Relaxed crystal structures

Na2PtS3 (C2/m), relaxed in r2SCAN+rVV10:
{"group": "C2/m", "cell": {"a": 6.38, "b": 11.058, "c": 6.769, "beta": 108.61}, "sites": [["Na", "2a", 0, 0, 0], ["Na", "2d", 0, 0.5, 0.5], ["Na", "4g", 0, 0.3447, 0], ["Pt", "4h", 0, 0.1672, 0.5], ["S", "4i", 0.2012, 0, 0.7049], ["S", "8j", 0.2457, 0.1853, 0.2939]]}
